Relaxed structures: Fm-3m Pt(100) on P21/c NdCuS2(011)

8 cells of Pt(100) on 1 of NdCuS2(011), with [03-1] along [100]; the film is strained by +5.0% and −1.5% in the plane and −2.2% along its normal. The learned potential PET-MAD placed the film on the substrate, for up to three pairs of terminations. DFT then relaxed up to 6 Å on each side of the interface, with the rest of the substrate held and the rest of the film rigid, and the same atoms of each slab alone.

The slab of P21/c NdCuS2(011) alone (20 Cu, 20 Nd and 40 S atoms), relaxed in r2SCAN+rVV10:
80
Lattice="6.4957 0 0 0.9399 9.8564 0 0 0 38.4" pbc="T T F"
S 3.298 4.554 7.603
S 6.71 6.351 7.567
S 2.727 9.573 7.797
Cu 5.472 4.503 7.959
Nd 3.744 1.816 8.157
Nd 4.244 7.255 8.505
Cu 0.958 8.171 8.675
S 6.366 2.645 8.786
Nd 1.401 4.886 9.901
S 5.736 9.331 9.881
Nd 0.928 0.517 10.547
S 2.968 2.599 10.63
S 2.229 7.507 10.626
Cu 5.211 3.14 10.733
S 5.269 5.597 11.01
Cu 6.498 7.543 11.319
Cu 5.609 9.747 12.296
S 5.91 1.885 12.615
S 2.44 0.02 12.926
Cu 6.061 4.312 12.881
S 1.79 4.938 12.937
Nd 3.779 7.024 13.056
Nd 3.309 2.634 13.563
S 6.38 8.014 13.748
S 4.816 4.737 14.816
Nd 0.45 0.262 15.001
Nd 0.92 5.728 15.508
S 1.32 2.875 15.638
S 2.91 7.814 15.627
Cu 5.134 8.44 15.683
S 4.346 1.011 15.949
Cu 5.591 2.968 16.26
Cu 4.664 5.146 17.224
S 5.91 7.103 17.535
S 2.44 5.238 17.845
Cu 6.061 9.53 17.8
S 0.85 0.3 17.856
Nd 2.839 2.386 17.975
Nd 3.309 7.852 18.483
S 5.44 3.376 18.667
S 3.876 0.1 19.736
Nd 6.946 5.48 19.921
Nd 6.476 1.09 20.428
S 1.97 3.176 20.547
Cu 4.194 3.802 20.603
S 1.32 8.094 20.558
S 4.346 6.229 20.869
Cu 5.591 8.187 21.179
Cu 3.724 0.508 22.143
S 4.97 2.465 22.454
Cu 5.121 4.893 22.72
S 1.5 0.601 22.765
S 0.85 5.519 22.776
Nd 2.839 7.605 22.895
Nd 2.369 3.214 23.402
S 5.44 8.595 23.587
S 3.876 5.318 24.655
Nd 6.006 0.843 24.84
Nd 6.476 6.309 25.347
S 0.38 3.456 25.477
S 1.97 8.395 25.467
Cu 4.194 9.021 25.522
S 3.406 1.592 25.788
Cu 4.646 3.562 26.129
Cu 3.765 5.772 27.049
S 4.997 7.706 27.363
Cu 4.127 0.313 27.633
S 6.399 0.84 27.703
S 1.532 5.82 27.709
Nd 1.888 2.961 27.831
S 4.468 3.972 28.498
Nd 2.394 8.415 28.475
S 2.98 0.828 29.564
Nd 5.976 6.054 29.726
Cu 2.767 5.132 29.779
Nd 5.595 1.582 30.133
Cu 4.805 8.796 30.364
S 0.97 3.745 30.48
S 7 8.701 30.648
S 3.58 6.968 30.775

The strained slab of Fm-3m Pt(100) alone (48 Pt atoms), relaxed in r2SCAN+rVV10:
48
Lattice="6.4957 0 0 0.9399 9.8564 0 0 0 23.04" pbc="T T F"
Pt 3.801 0.5 6.809
Pt 6.355 1.733 6.809
Pt 2.412 2.964 6.809
Pt 4.967 4.197 6.809
Pt 1.023 5.428 6.809
Pt 3.576 6.661 6.809
Pt 6.129 7.893 6.809
Pt 2.188 9.126 6.809
Pt 1.831 1.116 8.676
Pt 4.385 2.348 8.675
Pt 0.442 3.58 8.677
Pt 2.996 4.812 8.675
Pt 5.549 6.045 8.676
Pt 1.606 7.276 8.675
Pt 4.16 8.508 8.676
Pt 6.713 9.741 8.675
Pt 3.804 0.499 10.573
Pt 6.357 1.731 10.573
Pt 2.415 2.963 10.573
Pt 4.968 4.196 10.573
Pt 1.026 5.428 10.573
Pt 3.579 6.66 10.573
Pt 6.133 7.892 10.573
Pt 2.19 9.123 10.573
Pt 1.834 1.115 12.479
Pt 4.388 2.347 12.479
Pt 0.445 3.579 12.479
Pt 2.998 4.811 12.479
Pt 5.552 6.043 12.479
Pt 1.61 7.275 12.479
Pt 4.163 8.507 12.479
Pt 6.716 9.739 12.479
Pt 3.805 0.5 14.396
Pt 6.358 1.732 14.396
Pt 2.416 2.964 14.396
Pt 4.969 4.196 14.396
Pt 1.027 5.428 14.396
Pt 3.581 6.66 14.396
Pt 6.134 7.893 14.396
Pt 2.192 9.124 14.396
Pt 1.832 1.119 16.265
Pt 4.385 2.351 16.265
Pt 0.443 3.583 16.265
Pt 2.996 4.815 16.265
Pt 5.55 6.047 16.265
Pt 1.607 7.279 16.265
Pt 4.161 8.511 16.265
Pt 6.714 9.743 16.265
